Relaxed structures: amorphous Si51Sr30Zr19 oxynitride with 19% N

A learned potential made each cell by melting and quenching, and DFT then relaxed it at 0 K.

A cell of the glass, with its volume free (N12O50Si21Sr12Zr7), relaxed in r2SCAN+rVV10:
102
Lattice="11.3921 0 0 0 11.3921 0 0 0 11.3921" pbc="T T T"
O 11.149 5.254 0.082
O 1.719 0.62 0.226
O 3.795 2.313 0.25
Sr 9.13 6.694 0.234
O 9.114 3.267 0.304
N 5.914 0.138 0.467
N 8.644 0.429 0.544
Sr 0.089 2.606 0.598
O 5.55 8.74 0.658
O 0.562 9.597 0.692
O 6.992 5.781 0.922
O 3.986 6.352 0.878
Si 8.298 2.123 1.07
N 1.405 7.166 1.098
O 6.762 2.692 1.333
Si 1.065 11.06 1.277
Si 5.672 10.155 1.44
Si 0.57 5.657 1.454
O 1.68 4.401 1.601
Zr 4.872 1.721 1.709
O 11.062 0.356 1.803
Si 2.942 7.063 1.889
Si 9.448 0.202 2.032
N 4.603 3.84 2.219
O 8.8 7.955 2.171
O 4.395 10.972 2.208
Zr 6.44 4.624 2.412
N 8.87 1.663 2.638
O 10.921 6.005 2.63
O 3.421 8.444 2.569
O 6.785 9.849 2.639
O 1.84 10.752 2.678
Sr 11.38 8.517 2.984
O 9.336 10.311 3.039
Si 8.153 9.091 3.113
O 2.63 6.148 3.2
Zr 3.032 4.238 3.431
Si 3.269 11.213 3.443
N 3.434 1.525 3.636
O 7.923 3.904 3.683
O 6.231 6.147 3.824
Si 8.867 2.588 4.047
O 10.423 3.14 4.106
Sr 8.878 6.139 4.246
Si 3.168 8.662 4.21
O 1.658 8.24 4.633
O 8.279 8.569 4.631
N 3.63 10.192 4.686
N 1.688 3.388 4.822
O 4.227 7.658 5.023
O 4.171 5.075 5.104
Si 5.221 6.348 5.089
Si 2.726 1.993 5.201
Si 0.077 3.401 5.317
O 8.413 1.79 5.352
O 1.718 0.828 5.769
O 10.921 4.89 5.852
Sr 1.834 6.243 6.059
O 3.88 2.429 6.222
Sr 9.251 10.262 6.159
Sr 6.09 1.525 6.294
O 11.172 2.389 6.547
O 5.977 6.478 6.525
O 8.738 5.989 6.743
Sr 4.145 9.36 6.977
Si 0.709 1.058 7.076
Si 10.178 5.456 7.231
O 11.01 11.309 7.246
O 7.662 0.031 7.431
Sr 4.78 4.394 7.543
O 6.502 9.077 7.595
O 6.825 3.295 7.713
N 11.275 6.648 7.757
Zr 7.513 7.352 7.838
O 2.632 7.677 7.837
Sr 8.983 2.035 7.856
O 1.61 4.403 7.905
N 9.187 8.53 8.108
Si 6.677 10.536 8.346
O 5.177 11.171 8.272
N 1.584 1.519 8.423
O 10.116 4.473 8.55
Si 10.582 7.901 8.636
Si 2.021 3.063 8.773
O 3.583 3.196 9.263
Si 3.039 7.475 9.363
Zr 0.516 5.403 9.495
O 4.64 7.588 9.479
O 7.335 6.696 9.738
Sr 3.537 0.619 9.909
O 7.276 10.322 9.858
O 7.402 1.589 10.004
Sr 7.296 3.937 9.988
O 2.47 6.042 9.972
N 11.236 7.686 10.172
O 1.393 3.615 10.258
O 5.134 4.964 10.434
O 2.395 8.656 10.363
Si 7.304 0.238 10.857
Zr 5.683 6.939 11.092
Zr 3.465 4.277 11.17
Si 1.04 8.287 11.207

A cell of the glass, with its volume free (N12O50Si21Sr12Zr7), relaxed in r2SCAN+rVV10:
102
Lattice="11.3378 0 0 0 11.3378 0 0 0 11.3378" pbc="T T T"
O 8.056 0.31 0.286
N 9.288 2.668 0.425
O 1.255 6.487 0.538
Si 3.481 2.396 0.602
O 6.709 7.131 0.638
Si 9.321 4.231 0.847
Sr 1.91 9.122 0.828
Sr 6.332 9.906 1.036
O 10.861 4.764 1.114
O 8.794 8.556 1.132
Sr 0.266 1.98 1.195
O 2.557 3.601 1.287
N 8.038 4.963 1.366
O 4.326 1.572 1.682
Sr 6.618 2.881 1.71
Si 0.402 6.036 1.86
Si 6.931 6.059 1.967
N 5.434 5.232 2.072
O 1.081 11.124 2.059
O 10.849 7.113 2.614
Si 2.227 3.864 2.898
O 2.631 8.033 2.86
O 1.343 5.244 2.953
Zr 8.895 8.214 3.203
O 10.269 9.98 3.216
O 10.396 1.151 3.272
Si 0.042 11.163 3.267
O 1.338 2.631 3.404
N 7.484 6.821 3.366
N 7.417 9.789 3.49
O 5.001 8.945 3.592
O 7.22 1.618 3.748
Zr 8.573 0.085 3.775
O 3.574 3.822 3.757
Sr 3.732 1.146 4.027
Zr 5.209 4.98 4.016
Si 3.7 8.078 4.071
O 7.114 4.083 4.344
Sr 0.793 8.257 4.478
O 4.284 6.621 4.595
Si 6.115 9.628 4.649
O 0.839 11.021 4.702
Si 6.954 2.607 5.057
Sr 10.922 2.993 5.076
O 5.369 10.981 5.152
O 9.675 8.127 5.252
O 2.981 8.604 5.422
N 5.357 2.516 5.617
O 8.883 11.135 5.586
Sr 8.021 6.072 5.718
O 6.496 8.724 5.995
O 10.115 5.003 6.066
O 8.127 2.356 6.185
Si 0.547 11.134 6.34
O 10.965 1.13 6.636
O 0.224 7.117 6.708
Si 10.294 8.319 6.784
Si 5.113 3.565 6.901
O 3.529 4.011 6.867
N 5.948 5.002 6.923
O 1.081 4.436 6.957
O 2.016 11.26 7.001
Si 11.195 5.541 7.116
Sr 3.857 6.967 7.08
N 11.209 9.743 7.075
Sr 4.408 0.359 7.346
Zr 8.98 0.864 7.3
N 9.115 7.849 7.923
Si 2.343 4.025 7.963
Zr 7.001 8.855 8.05
O 8.067 10.65 8.07
O 5.282 2.625 8.334
O 2.26 2.44 8.44
O 8.116 5.425 8.424
Si 6.478 5.657 8.39
N 5.931 7.193 8.649
O 5.355 9.934 8.722
N 10.778 5.659 8.775
O 3.009 8.507 8.804
Zr 1.433 9.967 8.77
Si 9.287 6.463 8.909
N 2.481 5.153 9.208
O 9.083 1.405 9.331
O 0.593 0.513 9.507
Si 4.076 9.476 9.621
O 3.151 10.827 9.637
Si 1.424 1.864 9.721
O 5.989 4.74 9.712
Si 5.679 3.164 9.815
Sr 9.608 10.249 10.107
O 7.567 8.913 10.246
O 0.443 9.18 10.21
O 0.561 3.151 10.269
Zr 0.817 5.185 10.258
O 6.873 2.339 10.497
O 9.07 6.732 10.522
Si 8.38 1.655 10.767
O 4.486 3.148 10.906
Sr 4.489 6.328 11.01
O 2.388 1.582 11.062
O 4.328 8.908 11.122
Si 8.057 7.767 11.264
